Relaxed structures: Pnma Cd2GeAs4(100) on Fm-3m CaF2(111)

1 cell of Cd2GeAs4(100) on 8 of CaF2(111), with [010] along [10-1]; the film is strained by +4.4% and +3.5% in the plane and −2.7% along its normal. The learned potential PET-MAD placed the film on the substrate, for up to three pairs of terminations. DFT then relaxed up to 6 Å on each side of the interface, with the rest of the substrate held and the rest of the film rigid, and the same atoms of each slab alone.

The strained slab of Pnma Cd2GeAs4(100) alone (56 As, 28 Cd and 14 Ge atoms), relaxed in r2SCAN+rVV10:
98
Lattice="7.6747 0 0 0 13.293 0 0 0 36" pbc="T T F"
Ge 1.414 3.916 6.546
As 5.251 3.58 6.586
As 3.265 6.887 6.874
As 7.238 6.888 6.874
Cd 3.28 13.28 7.526
Cd 7.22 13.28 7.526
As 3.292 2.561 7.692
As 7.21 2.562 7.693
Ge 5.252 5.745 7.888
As 5.25 11.447 7.864
Cd 3.313 9.279 8.048
Cd 7.187 9.278 8.048
As 1.413 11.408 7.968
As 1.414 5.881 8.22
As 5.25 12.017 10.233
Cd 3.54 2.746 10.325
Cd 6.952 2.746 10.324
As 5.249 5 10.251
Ge 1.412 11.995 10.348
As 3.248 8.727 10.667
As 7.253 8.73 10.669
As 3.417 0.005 11.216
As 7.082 0.009 11.215
As 1.408 3.911 11.522
Cd 3.183 6.085 11.523
Cd 7.316 6.09 11.517
Ge 5.249 9.943 11.487
As 1.415 9.95 11.741
As 5.25 3.301 13.621
As 5.248 10.559 13.84
Cd 3.476 12.731 13.839
Cd 7.027 12.728 13.837
Ge 1.411 3.297 13.875
As 3.244 6.649 14.145
As 7.253 6.65 14.142
As 3.416 2.058 14.735
As 7.083 2.051 14.731
Ge 5.249 5.408 14.999
Cd 3.186 9.265 15.04
Cd 7.314 9.266 15.038
As 1.414 11.439 15.041
As 1.408 5.401 15.251
As 5.25 12.049 17.145
Cd 3.476 2.626 17.357
Cd 7.02 2.625 17.35
As 5.25 4.797 17.355
Ge 1.412 12.054 17.398
As 3.246 8.7 17.663
As 7.255 8.705 17.663
As 3.417 0.005 18.248
As 7.082 0.009 18.247
Cd 7.316 6.09 18.549
Ge 5.249 9.943 18.52
As 1.408 3.911 18.555
Cd 3.183 6.085 18.555
As 1.415 9.95 18.773
As 5.25 3.301 20.654
Ge 1.411 3.297 20.907
As 5.248 10.559 20.872
Cd 3.476 12.731 20.871
Cd 7.027 12.728 20.869
As 3.244 6.649 21.177
As 7.253 6.65 21.174
As 3.416 2.058 21.767
As 7.083 2.051 21.763
Ge 5.249 5.408 22.031
Cd 3.186 9.265 22.072
Cd 7.314 9.266 22.07
As 1.414 11.439 22.073
As 1.408 5.401 22.283
As 5.25 12.049 24.177
Cd 3.476 2.626 24.389
Cd 7.02 2.625 24.382
As 5.25 4.797 24.387
Ge 1.412 12.054 24.43
As 3.246 8.7 24.696
As 7.255 8.705 24.695
As 3.4 13.284 25.286
As 7.1 13.287 25.285
As 1.409 3.881 25.593
Cd 3.171 6.058 25.58
Cd 7.324 6.062 25.578
Ge 5.25 9.978 25.558
As 1.416 9.927 25.756
As 5.248 3.184 27.823
As 5.248 10.626 27.886
Cd 3.199 12.723 27.934
Cd 7.295 12.727 27.934
Ge 1.411 3.246 27.968
As 3.26 6.649 28.165
As 7.235 6.65 28.163
Cd 2.977 9.331 28.544
Cd 7.515 9.327 28.545
As 3.375 2.036 28.893
As 7.125 2.036 28.895
Ge 5.25 5.42 29.181
As 1.411 5.426 29.251
As 1.41 11.354 29.44
